Relaxed structures: Ge/Si0.5Ge0.375Sn0.125 on Ge(110)

Each layer is strained to the substrate's lattice, and an alloy is one quasirandom cell.

Bulk Si0.5Ge0.375Sn0.125, strained in its (110) plane (12 Ge, 16 Si and 4 Sn atoms), relaxed in r2SCAN+rVV10:
32
Lattice="7.9903 0 0 0 11.3 0 0 0 7.9722" pbc="T T T"
Si 5.988 9.804 0.944
Ge 0.028 11.144 0.896
Si 2.008 4.296 0.953
Si 0.026 5.647 1.011
Si 3.966 5.643 0.963
Si 2.006 9.823 0.992
Ge 3.968 11.2 0.997
Si 5.974 4.363 1.068
Sn 7.985 1.445 2.938
Si 5.885 2.879 2.861
Ge 6.023 8.382 2.885
Ge 1.97 8.478 2.945
Ge 3.976 1.432 2.957
Ge 2.076 2.977 2.952
Si 0.05 7.041 2.957
Ge 3.945 7.037 2.952
Sn 5.987 4.364 4.9
Si 3.896 0.067 4.961
Ge 2.004 4.306 5.044
Si 0.101 5.794 4.982
Si 3.897 5.786 5.025
Ge 2.038 9.855 4.982
Sn 5.967 9.86 5.032
Ge 0.111 0.017 5.087
Si 0.153 1.359 7.031
Ge 3.848 1.35 6.985
Si 1.975 2.856 7.032
Si 0.006 7.044 7.018
Si 3.996 7.04 7.022
Ge 2.021 8.433 7.02
Sn 6.019 2.748 7.08
Si 5.98 8.331 7.084

A superlattice of the two layers (88 Ge, 32 Si and 8 Sn atoms), relaxed in r2SCAN:
128
Lattice="7.9903 0 0 0 11.3 0 0 0 31.925" pbc="T T T"
Ge 0.032 5.686 0.946
Ge 1.997 4.217 0.972
Ge 3.971 5.668 0.974
Ge 2 9.834 1.044
Ge 6.008 9.856 0.965
Ge 0.041 11.276 1.004
Ge 3.973 11.252 0.983
Ge 6 4.318 1.116
Ge 4.009 1.404 2.972
Ge 7.987 1.402 2.998
Ge 2 2.81 2.982
Ge 6 2.838 3.048
Ge 0.009 7.058 2.987
Ge 3.998 7.06 2.995
Ge 2.002 8.457 3.046
Ge 6 8.481 2.996
Ge 4.004 0.004 4.991
Ge 7.989 0 5.002
Ge 2.003 4.224 4.988
Ge 5.995 4.22 5.049
Ge 0 5.635 4.99
Ge 4.003 5.638 4.993
Ge 2.002 9.895 5.017
Ge 5.996 9.88 5.003
Ge 0.002 1.406 7.002
Ge 3.997 1.405 7.004
Ge 1.999 2.821 7
Ge 5.995 2.816 7.037
Ge 0.005 7.05 6.997
Ge 3.994 7.05 6.996
Ge 2 8.469 7.008
Ge 5.993 8.462 6.999
Ge 1.997 4.23 9.007
Ge 5.991 4.234 9.022
Ge 0.001 5.648 9.014
Ge 3.993 5.647 9.006
Ge 1.997 9.872 9.011
Ge 5.992 9.872 9.001
Ge 0.001 11.284 8.99
Ge 3.993 11.287 9.003
Ge 3.99 1.397 11.007
Ge 7.989 1.398 10.98
Ge 1.993 2.815 11.009
Ge 5.991 2.81 11.005
Ge -0.001 7.057 11.025
Ge 3.99 7.054 11.013
Ge 1.996 8.472 11.017
Ge 5.988 8.469 11.008
Ge 3.989 -0.001 13.021
Ge 7.987 0.004 12.982
Ge 1.99 4.218 13.021
Ge 5.991 4.225 12.992
Ge 3.99 5.631 13.007
Ge 7.986 5.644 13.033
Ge 1.99 9.876 13.022
Ge 5.99 9.881 13.007
Ge 3.998 1.418 15.025
Ge 7.976 1.413 14.977
Ge 5.989 2.856 15.009
Ge 3.996 7.03 15.017
Ge 2 8.443 15.016
Ge 5.978 8.461 15.004
Ge 1.99 2.835 15.053
Ge 7.977 7.029 15.069
Si 5.967 4.284 16.941
Si 2.004 9.868 16.93
Ge 7.984 11.168 16.869
Si 2.008 4.317 16.961
Si 3.987 5.624 16.964
Si 7.987 5.61 17.037
Si 5.975 9.841 16.951
Ge 3.987 11.245 16.992
Si 5.881 2.859 18.788
Sn 0.004 1.455 18.918
Ge 2.078 2.993 18.948
Si 0.042 7.042 18.941
Ge 3.946 7.037 18.931
Ge 6.019 8.378 18.854
Ge 1.967 8.491 18.88
Ge 3.965 1.439 18.96
Sn 5.988 4.378 20.816
Si 3.889 0.064 20.944
Ge 2.036 9.847 20.94
Ge 2.001 4.321 21.03
Si 0.101 5.809 20.963
Si 3.894 5.796 21.003
Sn 5.966 9.866 20.998
Ge 0.116 0.017 21.061
Si 0.153 1.367 23.004
Ge 3.847 1.36 22.955
Sn 6.02 2.763 23.012
Si 1.974 2.863 23.004
Si 4 7.049 22.995
Si 0.001 7.053 22.991
Ge 2.02 8.436 22.985
Si 5.98 8.343 23.054
Ge 0.027 11.161 24.85
Si 2.008 4.304 24.889
Si 3.969 5.646 24.898
Si 0.024 5.651 24.938
Si 2.007 9.837 24.922
Si 5.989 9.819 24.88
Ge 3.971 11.213 24.935
Si 5.976 4.365 24.992
Si 5.886 2.894 26.801
Ge 6.026 8.392 26.814
Ge 3.981 1.446 26.889
Sn 7.983 1.457 26.904
Ge 2.078 2.986 26.883
Si 0.049 7.047 26.87
Ge 3.951 7.044 26.879
Ge 1.971 8.481 26.868
Si 3.898 0.07 28.88
Sn 5.986 4.376 28.853
Si 0.103 5.804 28.884
Ge 2.043 9.865 28.899
Ge 2.009 4.326 28.962
Si 3.899 5.806 28.955
Sn 5.964 9.866 28.964
Ge 0.113 0.012 29.051
Ge 3.839 1.349 30.897
Si 1.98 2.854 30.918
Si 0.014 7.08 30.885
Si 3.995 7.071 30.94
Ge 2.018 8.46 30.939
Si 0.168 1.368 30.991
Sn 6.019 2.725 31.018
Si 5.991 8.345 31.017
